Relaxed structures from a DFT study of Zr on Ga's site at the intrinsic stacking fault on (111) in GaN (F-43m)

They can include metastable forms and reference structures, such as a clean host or a free molecule. Learned potentials proposed many of the starting structures, and made any amorphous part.

A guest at one site (Ga95N96Zr, charge +1), relaxed in r2SCAN:
192
Lattice="9.543 -5.5097 0 0 11.0193 0 0 0 20.7713" pbc="T T T"
Ga 4.779 -2.759 0.013
Ga 7.951 -2.753 0.011
Ga 6.369 -0.003 0.013
Ga 4.774 2.756 0.011
Ga 7.946 2.751 0.013
Ga 0 5.518 0.013
Ga 3.182 5.518 0.013
Ga 6.356 5.506 0.013
Ga 1.591 8.262 0.011
Ga 3.216 -0.02 0.054
Ga 1.591 2.795 0.054
Ga 9.509 5.49 0.054
N 4.774 -2.755 1.954
N 7.955 -2.756 1.952
N 3.189 -0.004 1.977
N 6.364 -0.001 1.954
N 1.591 2.764 1.977
N 4.77 2.754 1.952
N 7.951 2.755 1.954
N 0.001 5.512 1.954
N 3.181 5.512 1.954
N 6.361 5.508 1.954
N 9.536 5.506 1.977
N 1.591 8.267 1.952
Ga 6.364 -3.675 2.608
Ga 9.54 -3.671 2.618
Ga 4.782 -0.924 2.62
Ga 7.955 -0.918 2.608
Ga 3.185 1.839 2.618
Ga 6.361 1.835 2.608
Ga 1.591 4.604 2.62
Ga 4.77 4.591 2.608
Ga 7.943 4.586 2.62
Ga 0 7.349 2.608
Ga 3.182 7.349 2.608
Ga 1.591 10.097 2.618
N 6.363 -3.673 4.551
N 1.591 -0.918 4.557
N 4.775 -0.92 4.559
N 7.954 -0.918 4.551
N 0 1.837 4.557
N 3.182 1.837 4.557
N 6.361 1.836 4.551
N 1.591 4.595 4.559
N 4.771 4.591 4.551
N 7.95 4.59 4.559
N 0 7.348 4.551
N 3.182 7.348 4.551
Ga 7.952 -4.592 5.204
Ga 3.182 -1.837 5.204
Ga 6.366 -1.838 5.204
Ga 1.591 0.919 5.205
Ga 4.773 0.918 5.204
Ga 7.953 0.919 5.199
Ga 0 3.675 5.204
Ga 3.181 3.675 5.204
Ga 6.359 3.672 5.204
Ga 1.591 6.432 5.204
Ga 4.772 6.428 5.199
Ga -0.001 9.182 5.204
N 7.953 -4.591 7.149
N 3.182 -1.836 7.149
N 6.364 -1.837 7.148
N 1.591 0.919 7.149
N 4.772 0.919 7.149
N 7.953 0.919 7.145
N 0 3.674 7.149
N 3.182 3.674 7.149
N 6.361 3.673 7.148
N 1.591 6.43 7.148
N 4.772 6.428 7.145
N 0 9.183 7.149
Ga 4.772 -2.755 7.793
Ga 7.953 -2.755 7.795
Ga 0 0 7.794
Ga 3.182 0 7.794
Ga 6.363 0 7.793
Ga 1.591 2.756 7.794
Ga 4.772 2.755 7.795
Ga 7.953 2.754 7.793
Ga 0 5.511 7.793
Ga 3.182 5.511 7.793
Ga 6.362 5.51 7.793
Ga 1.591 8.265 7.795
N 4.771 -2.755 9.74
N 7.952 -2.754 9.742
N 0 0 9.742
N 3.182 0 9.742
N 6.363 0.001 9.74
N 1.591 2.755 9.742
N 4.773 2.756 9.742
N 7.954 2.754 9.74
N -0.001 5.51 9.74
N 3.183 5.51 9.74
N 6.362 5.511 9.74
N 1.591 8.264 9.742
Ga 7.952 -4.591 10.38
Ga 3.182 -1.837 10.38
Ga 6.36 -1.835 10.379
Ga 1.591 0.919 10.379
Ga 4.773 0.919 10.38
Ga 7.953 0.919 10.383
Ga 0 3.674 10.38
Ga 3.182 3.674 10.38
Ga 6.365 3.675 10.379
Ga 1.591 6.425 10.379
Ga 4.772 6.428 10.383
Ga 0 9.182 10.38
N 7.953 -4.59 12.331
N 3.18 -1.837 12.331
N 6.356 -1.833 12.329
N 1.591 0.919 12.332
N 4.772 0.92 12.331
N 7.953 0.919 12.335
N -0.001 3.673 12.331
N 3.183 3.673 12.331
N 6.369 3.677 12.329
N 1.591 6.421 12.329
N 4.772 6.428 12.335
N 0.002 9.182 12.331
Ga 4.77 -2.754 12.969
Ga 7.945 -2.75 12.955
Ga 3.183 -0.001 12.96
Ga 6.361 0.002 12.969
Ga 1.591 2.757 12.96
Ga 4.78 2.76 12.955
Ga 7.955 2.755 12.969
Ga 0 5.508 12.969
Ga 3.182 5.508 12.969
Ga 6.364 5.512 12.969
Ga 9.542 5.509 12.96
Ga 1.591 8.255 12.955
N 4.766 -2.753 14.926
N 7.936 -2.745 14.91
N 0.002 0.001 14.925
N 3.18 0.001 14.925
N 6.358 0.004 14.926
N 1.591 2.753 14.925
N 4.789 2.765 14.91
N 7.959 2.757 14.926
N -0.001 5.504 14.926
N 3.183 5.504 14.926
N 6.367 5.514 14.926
N 1.591 8.245 14.91
Ga 9.517 -3.658 15.516
Ga 3.208 1.852 15.516
Ga 1.591 10.071 15.516
Ga 6.355 -3.67 15.564
Ga 4.773 -0.919 15.567
Ga 7.946 -0.913 15.564
Ga 6.371 1.84 15.564
Ga 1.591 4.593 15.567
Ga 4.779 4.597 15.564
Ga 7.952 4.591 15.567
Ga -0.001 7.338 15.564
Ga 3.183 7.338 15.564
N 9.46 -3.625 17.49
N 4.768 -0.916 17.525
N 7.936 -0.906 17.52
N 6.381 1.845 17.52
N 9.541 1.816 17.52
N 3.265 1.885 17.49
N 1.591 4.587 17.525
N 4.789 4.604 17.52
N 7.957 4.594 17.525
N 3.184 7.326 17.52
N 6.344 7.355 17.52
N 1.591 10.005 17.49
Ga 6.36 -1.835 18.177
Ga 9.518 -1.785 18.178
Zr 1.591 0.919 18.174
Ga 4.829 0.915 18.178
Ga 7.953 0.919 18.178
Ga 9.512 3.626 18.178
Ga 3.207 3.725 18.178
Ga 6.365 3.675 18.177
Ga 1.591 6.426 18.177
Ga 4.772 6.428 18.178
Ga 7.896 6.424 18.178
Ga 3.213 9.136 18.178
N 7.952 -4.592 20.124
N 3.183 -1.836 20.125
N 6.364 -1.837 20.124
N 4.773 0.917 20.125
N 7.953 0.919 20.125
N 0.001 3.675 20.124
N 3.181 3.675 20.125
N 6.361 3.673 20.124
N 1.591 6.429 20.124
N 4.772 6.428 20.125
N -0.001 9.183 20.124
N 1.591 0.919 20.228

A guest at one site (Ga95N96Zr, charge +1), relaxed in r2SCAN:
192
Lattice="9.543 -5.5097 0 0 11.0193 0 0 0 20.7713" pbc="T T T"
Ga 4.769 -2.752 0.003
Ga 7.927 -2.702 0.004
Zr 0 0.001 0
Ga 3.238 -0.003 0.004
Ga 6.362 0.001 0.004
Ga 7.92 2.709 0.004
Ga 1.616 2.807 0.004
Ga 4.774 2.757 0.003
Ga 0 5.508 0.003
Ga 3.181 5.511 0.004
Ga 6.305 5.507 0.004
Ga 1.622 8.218 0.004
N 4.772 -2.754 1.95
N 4.77 2.755 1.95
N 0 5.512 1.95
N 7.953 -2.753 1.95
N 3.181 0 1.95
N 6.362 0.001 1.951
N 1.59 2.757 1.95
N 7.951 2.756 1.95
N 3.181 5.511 1.951
N 6.361 5.51 1.95
N 1.592 8.266 1.95
N 0 0.001 2.054
Ga 6.36 -3.671 2.608
Ga 4.778 -0.921 2.61
Ga 7.952 -0.909 2.61
Ga 3.183 1.839 2.608
Ga 6.355 1.834 2.61
Ga 1.591 4.6 2.61
Ga 4.765 4.589 2.61
Ga 0 7.345 2.608
Ga 3.187 7.343 2.61
Ga 1.625 -0.937 2.651
Ga 0 1.878 2.651
Ga 7.918 4.573 2.651
N 6.363 -3.673 4.55
N 3.179 1.837 4.55
N 0 7.349 4.55
N 1.598 -0.922 4.575
N 4.773 -0.919 4.551
N 7.953 -0.915 4.551
N 0 1.847 4.575
N 6.36 1.837 4.551
N 1.59 4.594 4.551
N 4.77 4.591 4.551
N 7.945 4.588 4.575
N 3.183 7.347 4.551
Ga 7.949 -4.588 5.215
Ga 3.191 -1.841 5.217
Ga 6.364 -1.836 5.205
Ga 1.594 0.921 5.215
Ga 4.77 0.918 5.205
Ga 7.952 0.921 5.205
Ga 0 3.686 5.217
Ga 3.179 3.674 5.205
Ga 6.352 3.668 5.217
Ga 1.591 6.431 5.205
Ga 4.773 6.427 5.205
Ga 0 9.18 5.215
N 6.363 -1.836 7.147
N 4.771 0.919 7.147
N 7.952 0.92 7.147
N 3.18 3.674 7.147
N 1.591 6.43 7.147
N 4.772 6.429 7.147
N 7.952 -4.59 7.154
N 3.184 -1.837 7.155
N 1.591 0.92 7.154
N 0 3.678 7.155
N 6.359 3.673 7.155
N 0 9.183 7.154
Ga 4.775 -2.755 7.802
Ga 7.952 -2.752 7.802
Ga 0 0.001 7.803
Ga 3.182 0.001 7.802
Ga 6.362 0.001 7.799
Ga 1.591 2.757 7.802
Ga 4.768 2.754 7.802
Ga 7.951 2.755 7.802
Ga 0 5.515 7.802
Ga 3.181 5.511 7.799
Ga 6.361 5.51 7.802
Ga 1.591 8.265 7.802
N 4.772 -2.754 9.745
N 7.952 -2.753 9.745
N 0 0.001 9.746
N 3.181 0.001 9.745
N 6.362 0.001 9.743
N 1.591 2.756 9.745
N 4.77 2.755 9.745
N 7.952 2.756 9.745
N 0 5.512 9.745
N 3.181 5.511 9.743
N 6.361 5.511 9.745
N 1.591 8.265 9.745
Ga 7.952 -4.59 10.388
Ga 3.181 -1.835 10.387
Ga 6.362 -1.835 10.389
Ga 1.591 0.92 10.388
Ga 4.772 0.919 10.389
Ga 7.952 0.919 10.389
Ga 0 3.675 10.387
Ga 3.181 3.675 10.389
Ga 6.362 3.674 10.387
Ga 1.591 6.429 10.389
Ga 4.771 6.429 10.389
Ga 0 9.184 10.388
N 7.952 -4.59 12.336
N 3.18 -1.835 12.334
N 6.361 -1.835 12.337
N 1.59 0.92 12.336
N 4.772 0.92 12.337
N 7.952 0.919 12.337
N 0 3.673 12.334
N 3.181 3.675 12.337
N 6.363 3.675 12.334
N 1.591 6.428 12.337
N 4.77 6.429 12.337
N 0 9.184 12.336
Ga 4.769 -2.752 12.972
Ga 7.952 -2.753 12.972
Ga 0 0.001 12.972
Ga 3.181 0.001 12.972
Ga 6.362 0.001 12.977
Ga 1.591 2.756 12.972
Ga 4.774 2.757 12.972
Ga 7.952 2.756 12.972
Ga 0 5.508 12.972
Ga 3.181 5.511 12.977
Ga 6.361 5.511 12.972
Ga 1.59 8.265 12.972
N 7.951 -2.754 14.926
N 4.765 -2.75 14.924
N 0 0.001 14.927
N 3.181 0.003 14.926
N 6.362 0.001 14.931
N 1.592 2.755 14.926
N 4.778 2.76 14.924
N 7.954 2.755 14.926
N 0 5.503 14.924
N 3.181 5.511 14.931
N 6.362 5.512 14.926
N 1.589 8.265 14.926
Ga 6.354 -3.667 15.553
Ga 1.592 -0.918 15.558
Ga 4.77 -0.915 15.567
Ga 7.952 -0.919 15.567
Ga 0 1.839 15.558
Ga 3.189 1.842 15.553
Ga 6.364 1.838 15.567
Ga 1.591 4.59 15.567
Ga 4.773 4.594 15.567
Ga 7.951 4.592 15.558
Ga 0 7.338 15.553
Ga 3.179 7.348 15.567
N 6.344 -3.662 17.507
N 1.589 -0.916 17.523
N 4.767 -0.913 17.524
N 7.951 -0.923 17.524
N 0 1.836 17.523
N 3.198 1.848 17.507
N 6.368 1.84 17.524
N 1.592 4.586 17.524
N 4.776 4.597 17.524
N 7.954 4.593 17.522
N 0 7.327 17.507
N 3.175 7.349 17.524
Ga 7.926 -4.575 18.113
Ga 1.617 0.935 18.113
Ga 0 9.154 18.113
Ga 3.182 -1.836 18.164
Ga 6.355 -1.83 18.162
Ga 4.779 0.923 18.162
Ga 7.951 0.911 18.162
Ga 0 3.675 18.164
Ga 3.188 3.68 18.162
Ga 6.361 3.674 18.164
Ga 1.592 6.421 18.162
Ga 4.763 6.432 18.162
N 7.869 -4.542 20.087
N 3.177 -1.833 20.122
N 6.345 -1.823 20.117
N 4.79 0.928 20.117
N 7.95 0.899 20.117
N 1.674 0.968 20.087
N 0 3.669 20.122
N 3.198 3.686 20.117
N 6.366 3.677 20.122
N 1.592 6.408 20.117
N 4.752 6.438 20.117
N 0 9.087 20.087
